Relaxed crystal structures

K2YGaTe4 (I-4), relaxed in r2SCAN:
{"group": "I-4", "cell": {"a": 8.129, "c": 9.939}, "sites": [["Y", "2a", 0, 0, 0], ["Ga", "2c", 0, 0.5, 0.25], ["K", "2b", 0, 0, 0.5], ["K", "2d", 0, 0.5, 0.75], ["Te", "8g", 0.1763, 0.2789, 0.1205]]}

Ba2YGaPo5 (Cmc21), relaxed in r2SCAN:
{"group": "Cmc2_1", "cell": {"a": 4.599, "b": 20.928, "c": 14.504}, "sites": [["Ba", "4a", 0, 0.3756, 0.298], ["Ba", "4a", 0, 0.6233, 0.1589], ["Y", "4a", 0, 0.2972, 0.961], ["Ga", "4a", 0, 0.9383, 0.0623], ["Po", "4a", 0, 0.1497, 0.978], ["Po", "4a", 0, 0.4557, 0.9519], ["Po", "4a", 0, 0.8102, 0.1169], ["Po", "4a", 0, 0.7986, 0.8143], ["Po", "4a", 0, 0.0002, 0.225]]}

Ba2YGaTe5 (Ima2), relaxed in r2SCAN:
{"group": "Ima2", "cell": {"a": 20.344, "b": 8.65, "c": 8.054}, "sites": [["Ba", "8c", 0.1062, 0.0338, 0.49], ["Y", "4a", 0, 0, 0.0069], ["Ga", "4b", 0.25, 0.9085, 0.9884], ["Te", "8c", 0.9816, 0.2608, 0.2459], ["Te", "8c", 0.1485, 0.08, 0.0603], ["Te", "4b", 0.25, 0.8616, 0.6496]]}

Ba2YGaTe5 (P-1), relaxed in r2SCAN:
{"group": "P-1", "cell": {"a": 7.855, "b": 9.264, "c": 10.181, "alpha": 103.24, "beta": 102.92, "gamma": 107.29}, "sites": [["Ba", "2i", 0.364, 0.0201, 0.7101], ["Ba", "2i", 0.3561, 0.5154, 0.713], ["Y", "2i", 0.0012, 0.2674, 0.0011], ["Ga", "2i", 0.8099, 0.874, 0.6886], ["Te", "2i", 0.7106, 0.91, 0.9291], ["Te", "2i", 0.6996, 0.409, 0.9434], ["Te", "2i", 0.9895, 0.1607, 0.6865], ["Te", "2i", 0.9897, 0.6768, 0.6846], ["Te", "2i", 0.4885, 0.7427, 0.493]]}

K2YGaTe4 (P-1), relaxed in r2SCAN:
{"group": "P-1", "cell": {"a": 8.331, "b": 9.35, "c": 9.287, "alpha": 75.61, "beta": 96.46, "gamma": 123.93}, "sites": [["K", "2i", 0.2453, 0.2719, 0.4331], ["K", "2i", 0.2514, 0.7613, 0.416], ["Y", "2i", -0.0005, 0.256, 0.0007], ["Ga", "2i", 0.5991, 0.2617, 0.1554], ["Te", "2i", 0.2144, 0.0698, 0.1548], ["Te", "2i", 0.2569, 0.5975, 0.1189], ["Te", "2i", 0.7393, 0.0689, 0.2836], ["Te", "2i", 0.7335, 0.5322, 0.2801]]}

Ra2YGaTe5 (P-1), relaxed in r2SCAN:
{"group": "P-1", "cell": {"a": 7.993, "b": 9.409, "c": 10.331, "alpha": 103.25, "beta": 103.38, "gamma": 107.22}, "sites": [["Ra", "2i", 0.3641, 0.0211, 0.7125], ["Ra", "2i", 0.3506, 0.5134, 0.7112], ["Y", "2i", 0.0008, 0.2677, 0.0009], ["Ga", "2i", 0.8061, 0.8731, 0.6902], ["Te", "2i", 0.7169, 0.9109, 0.9298], ["Te", "2i", 0.7069, 0.412, 0.9445], ["Te", "2i", 0.9818, 0.1567, 0.6892], ["Te", "2i", 0.9837, 0.6788, 0.6879], ["Te", "2i", 0.4898, 0.7435, 0.4942]]}
